Relaxed structures: Ba3SnN

One point defect at a time was put into Ba3SnN: N vacancy; Sn vacancy; Ba vacancy. The perfect cell has 30 atoms. Its lattice was held, and the atoms relaxed.

Ba3SnN (P63/mmc), relaxed in PBEsol:
{"group": "P6_3/mmc", "cell": {"a": 7.557, "c": 6.606}, "sites": [["Ba", "6h", 0.1587, 0.3174, 0.25], ["N", "2a", 0, 0, 0], ["Sn", "2d", "1/3", "2/3", 0.75]]}

Ba3SnN (P63/mmc), relaxed in r2SCAN+rVV10:
{"group": "P6_3/mmc", "cell": {"a": 7.627, "c": 6.661}, "sites": [["Ba", "6h", 0.1587, 0.3173, 0.75], ["N", "2a", 0, 0, 0], ["Sn", "2c", "1/3", "2/3", 0.25]]}

A neutral N vacancy in Ba3SnN (P63/mmc), 30-atom cell, relaxed in r2SCAN:
{"group": "R-3", "cell": {"a": 13.343, "c": 20.14}, "sites": [["Ba", "18f", 0.0007, 0.8402, 0.7552], ["Ba", "18f", 0.0007, 0.8423, 0.0822], ["Ba", "18f", 0.0008, 0.1719, 0.5972], ["N", "3a", 0, 0, 0], ["N", "6c", 0, 0, 0.169], ["N", "6c", 0, 0, 0.3449], ["Sn", "18f", 0.0016, 0.3368, 0.0834]]}

A neutral N vacancy in Ba3SnN (P63/mmc), 30-atom cell, relaxed in PBEsol:
{"group": "R-3", "cell": {"a": 13.088, "c": 19.818}, "sites": [["Ba", "18f", 0.0006, 0.1715, 0.5962], ["Ba", "18f", 0.0008, 0.8393, 0.7548], ["Ba", "18f", 0.0013, 0.8412, 0.0823], ["N", "3a", 0, 0, 0], ["N", "6c", 0, 0, 0.1683], ["N", "6c", 0, 0, 0.3427], ["Sn", "18f", 0.0011, 0.3368, 0.0828]]}

A neutral N vacancy in Ba3SnN (P63/mmc), 30-atom cell, relaxed in r2SCAN+rVV10:
{"group": "R-3", "cell": {"a": 13.211, "c": 19.983}, "sites": [["Ba", "18f", 0.0004, 0.841, 0.0825], ["Ba", "18f", 0.0008, 0.8393, 0.7545], ["Ba", "18f", 0.0009, 0.173, 0.5962], ["N", "3a", 0, 0, 0], ["N", "6c", 0, 0, 0.1693], ["N", "6c", 0, 0, 0.3452], ["Sn", "18f", 0.0018, 0.337, 0.0837]]}

A neutral Sn vacancy in Ba3SnN (P63/mmc), 30-atom cell, relaxed in r2SCAN:
{"group": "R32", "cell": {"a": 13.343, "c": 20.14}, "sites": [["Ba", "9d", 0, 0.8271, 0], ["Ba", "9e", 0, 0.5016, 0.5], ["Ba", "18f", 0.0015, 0.8212, 0.6708], ["Ba", "18f", 0.0137, 0.5189, 0.832], ["N", "18f", 0.0012, 0.665, 0.417], ["Sn", "6c", 0, 0, 0.1662], ["Sn", "9d", 0, 0.3371, 0]]}

A neutral Sn vacancy in Ba3SnN (P63/mmc), 30-atom cell, relaxed in PBEsol:
{"group": "R32", "cell": {"a": 13.088, "c": 19.818}, "sites": [["Ba", "9d", 0, 0.8281, 0], ["Ba", "9e", 0, 0.5012, 0.5], ["Ba", "18f", 0.0014, 0.8227, 0.67], ["Ba", "18f", 0.013, 0.5167, 0.8323], ["N", "18f", 0.0011, 0.6692, 0.7503], ["Sn", "6c", 0, 0, 0.1664], ["Sn", "9d", 0, 0.3365, 0]]}

A neutral Sn vacancy in Ba3SnN (P63/mmc), 30-atom cell, relaxed in r2SCAN+rVV10:
{"group": "R32", "cell": {"a": 13.211, "c": 19.983}, "sites": [["Ba", "9d", 0, 0.8281, 0], ["Ba", "9e", 0, 0.5011, 0.5], ["Ba", "18f", 0.0011, 0.8225, 0.6707], ["Ba", "18f", 0.0125, 0.5166, 0.8319], ["N", "18f", 0.0009, 0.6691, 0.7503], ["Sn", "6c", 0, 0, 0.1661], ["Sn", "9d", 0, 0.3367, 0]]}

A neutral Ba vacancy in Ba3SnN (P63/mmc), 30-atom cell, relaxed in r2SCAN:
{"group": "C2", "cell": {"a": 15.479, "b": 13.343, "c": 10.218, "beta": 101.23}, "sites": [["Ba", "2a", 0, 0.0751, 0], ["Ba", "4c", 0.0766, 0.4741, 0.6543], ["Ba", "4c", 0.0793, 0.8395, 0.1549], ["Ba", "4c", 0.0862, 0.3352, 0.1904], ["Ba", "4c", 0.0879, 0.0046, 0.672], ["Ba", "4c", 0.1618, 0.7605, 0.8214], ["Ba", "4c", 0.167, 0.5803, 0.3352], ["Ba", "4c", 0.2372, 0.3376, 0.491], ["Ba", "4c", 0.2473, 0.9913, 0.9859], ["N", "4c", 0.0804, 0.9194, 0.911], ["N", "4c", 0.0898, 0.4337, 0.411], ["N", "4c", 0.2462, 0.9171, 0.743], ["Sn", "2a", 0, 0.5818, 0], ["Sn", "2b", 0, 0.7523, 0.5], ["Sn", "4c", 0.174, 0.2459, 0.8578], ["Sn", "4c", 0.1745, 0.0771, 0.3235]]}

A neutral Ba vacancy in Ba3SnN (P63/mmc), 30-atom cell, relaxed in PBEsol:
{"group": "C2", "cell": {"a": 15.22, "b": 13.088, "c": 10.037, "beta": 101.39}, "sites": [["Ba", "2a", 0, 0.0764, 0], ["Ba", "4c", 0.0774, 0.4754, 0.6561], ["Ba", "4c", 0.0799, 0.8386, 0.1562], ["Ba", "4c", 0.0856, 0.3342, 0.1892], ["Ba", "4c", 0.0872, 0.0056, 0.6705], ["Ba", "4c", 0.1617, 0.7593, 0.8215], ["Ba", "4c", 0.1677, 0.5816, 0.3344], ["Ba", "4c", 0.2375, 0.3365, 0.4923], ["Ba", "4c", 0.2481, 0.9918, 0.9878], ["N", "4c", 0.0806, 0.9195, 0.9112], ["N", "4c", 0.0896, 0.4338, 0.4112], ["N", "4c", 0.2465, 0.9173, 0.7432], ["Sn", "2a", 0, 0.5817, 0], ["Sn", "2b", 0, 0.7518, 0.5], ["Sn", "4c", 0.174, 0.0766, 0.3249], ["Sn", "4c", 0.1745, 0.2458, 0.8585]]}

A neutral Ba vacancy in Ba3SnN (P63/mmc), 30-atom cell, relaxed in r2SCAN+rVV10:
{"group": "C2", "cell": {"a": 15.351, "b": 13.211, "c": 10.127, "beta": 101.34}, "sites": [["Ba", "2a", 0, 0.0761, 0], ["Ba", "4c", 0.0772, 0.4762, 0.6558], ["Ba", "4c", 0.0797, 0.8383, 0.1563], ["Ba", "4c", 0.0849, 0.3343, 0.1898], ["Ba", "4c", 0.087, 0.0052, 0.6699], ["Ba", "4c", 0.1623, 0.7593, 0.8218], ["Ba", "4c", 0.1677, 0.5816, 0.3346], ["Ba", "4c", 0.2368, 0.3362, 0.4927], ["Ba", "4c", 0.2481, 0.9918, 0.9873], ["N", "4c", 0.0806, 0.9192, 0.9111], ["N", "4c", 0.0896, 0.4342, 0.4113], ["N", "4c", 0.2465, 0.917, 0.7431], ["Sn", "2a", 0, 0.5815, 0], ["Sn", "2b", 0, 0.7514, 0.5], ["Sn", "4c", 0.1733, 0.2461, 0.8564], ["Sn", "4c", 0.1735, 0.0769, 0.3248]]}
